Relaxed structures: P42/mnm RuO2(100) on Fm-3m CoSi2(110)

3 cells of RuO2(100) on 2 of CoSi2(110), with [01-1] along [001]; the film is strained by −1.5% and −3.0% in the plane and +3.1% along its normal. The learned potential PET-MAD placed the film on the substrate, for up to three pairs of terminations. DFT then relaxed up to 6 Å on each side of the interface, with the rest of the substrate held and the rest of the film rigid, and the same atoms of each slab alone.

The interface (14 Co, 36 O, 18 Ru and 28 Si atoms), relaxed in r2SCAN+rVV10:
96
Lattice="0 5.3079 0 -7.5065 0 0 0 0 40.32" pbc="T T F"
Co -3.758 0.003 7.292
Co -0.004 0.003 7.292
Si -5.633 1.279 7.361
Si -1.879 1.279 7.361
Si -5.633 4.032 7.356
Si -1.88 4.032 7.356
Si -3.753 1.322 9.135
Si 0 1.322 9.135
Si -3.753 3.993 9.135
Si 0 3.993 9.135
Co -5.631 2.656 9.161
Co -1.877 2.656 9.161
Co -3.755 0.001 11.002
Co -0.002 0.001 11.002
Si -5.63 1.327 11.035
Si -1.877 1.327 11.035
Si -5.63 3.986 11.037
Si -1.877 3.986 11.037
Si -3.753 1.327 12.886
Si 0 1.327 12.886
Co -5.63 2.654 12.886
Co -1.877 2.654 12.886
Si -3.753 3.981 12.886
Si 0 3.981 12.886
Si -1.881 1.282 14.712
Si -1.879 4.013 14.727
Co -7.49 0.004 14.787
Si -5.633 1.35 14.783
Si -5.637 3.962 14.785
Co -3.777 5.299 14.757
Co -1.88 2.638 16.526
Si -3.732 1.323 16.597
Si -0.027 1.299 16.65
Si -3.771 3.983 16.61
Si -0.003 3.987 16.64
Co -5.638 2.666 16.768
Si -1.85 3.939 18.295
Si -5.64 1.24 18.392
Si -1.904 1.318 18.403
Co -3.703 0.055 18.492
Co -0.106 5.209 18.646
Si -5.746 3.843 18.751
O -1.79 2.659 19.503
O -6.696 1.194 19.75
O -4.451 4.281 19.803
Ru -7.327 2.998 20.531
Ru -2.334 4.636 20.603
Ru -4.797 1.048 20.694
O -3.024 0.976 21.427
O -5.542 2.712 21.44
O -0.568 4.562 21.409
O -0.54 1.856 22.016
O -5.601 0.053 22.08
O -3.045 3.634 22.078
Ru -7.35 0.253 22.888
Ru -2.297 2.013 22.894
Ru -4.837 3.746 22.899
O -1.591 0.407 23.773
O -4.077 2.148 23.766
O -6.611 3.924 23.752
O -6.592 1.275 24.334
O -1.589 3.053 24.329
O -4.101 4.807 24.333
Ru -4.835 1.107 25.199
Ru -7.336 2.881 25.201
Ru -2.338 4.65 25.203
O -3.079 0.943 26.075
O -5.581 2.713 26.075
O -0.577 4.482 26.075
O -5.583 0.059 26.624
O -0.579 1.828 26.624
O -3.081 3.598 26.624
Ru -7.331 0.23 27.503
Ru -2.327 1.999 27.503
Ru -4.829 3.768 27.503
O -1.583 0.398 28.362
O -4.085 2.167 28.362
O -6.588 3.936 28.362
O -6.588 1.284 28.949
O -1.584 3.054 28.949
O -4.086 4.823 28.949
Ru -4.825 1.125 29.815
Ru -7.327 2.894 29.815
Ru -2.322 4.663 29.815
O -3.058 0.969 30.671
O -5.561 2.738 30.671
O -0.556 4.508 30.671
O -5.55 0.095 31.285
O -0.546 1.865 31.285
O -3.048 3.634 31.285
Ru -7.37 0.178 32.123
Ru -2.366 1.948 32.123
Ru -4.868 3.717 32.123
O -1.466 0.57 33.048
O -3.968 2.34 33.048
O -6.47 4.109 33.048

The strained slab of P42/mnm RuO2(100) alone (36 O and 18 Ru atoms), relaxed in r2SCAN+rVV10:
54
Lattice="0 5.3079 0 -7.5065 0 0 0 0 26.88" pbc="T T F"
O -6.493 1.435 6.725
O -1.489 3.204 6.725
O -3.991 4.973 6.725
Ru -4.911 1.018 7.675
Ru -7.414 2.787 7.675
Ru -2.409 4.556 7.675
O -3.089 0.94 8.508
O -5.591 2.709 8.508
O -0.587 4.479 8.508
O -5.603 0.04 9.126
O -0.599 1.81 9.126
O -3.101 3.579 9.126
Ru -7.369 0.195 9.979
Ru -2.365 1.965 9.979
Ru -4.867 3.734 9.979
O -1.633 0.346 10.84
O -4.135 2.115 10.84
O -6.637 3.885 10.84
O -6.637 1.226 11.429
O -1.633 2.996 11.429
O -4.135 4.765 11.429
Ru -4.879 1.06 12.294
Ru -7.382 2.829 12.294
Ru -2.377 4.599 12.294
O -3.12 0.898 13.163
O -5.622 2.667 13.163
O -0.618 4.437 13.163
O -5.624 0.014 13.712
O -0.62 1.783 13.712
O -3.122 3.552 13.712
Ru -7.372 0.184 14.591
Ru -2.368 1.954 14.591
Ru -4.87 3.723 14.591
O -1.624 0.352 15.451
O -4.127 2.122 15.451
O -6.629 3.891 15.451
O -6.629 1.239 16.037
O -1.625 3.008 16.037
O -4.127 4.777 16.037
Ru -4.866 1.079 16.903
Ru -7.368 2.848 16.903
Ru -2.364 4.618 16.903
O -3.099 0.924 17.76
O -5.602 2.693 17.76
O -0.597 4.462 17.76
O -5.591 0.05 18.373
O -0.587 1.819 18.373
O -3.089 3.589 18.373
Ru -7.411 0.133 19.211
Ru -2.407 1.902 19.211
Ru -4.909 3.671 19.211
O -1.507 0.525 20.136
O -4.009 2.294 20.136
O -6.511 4.063 20.136
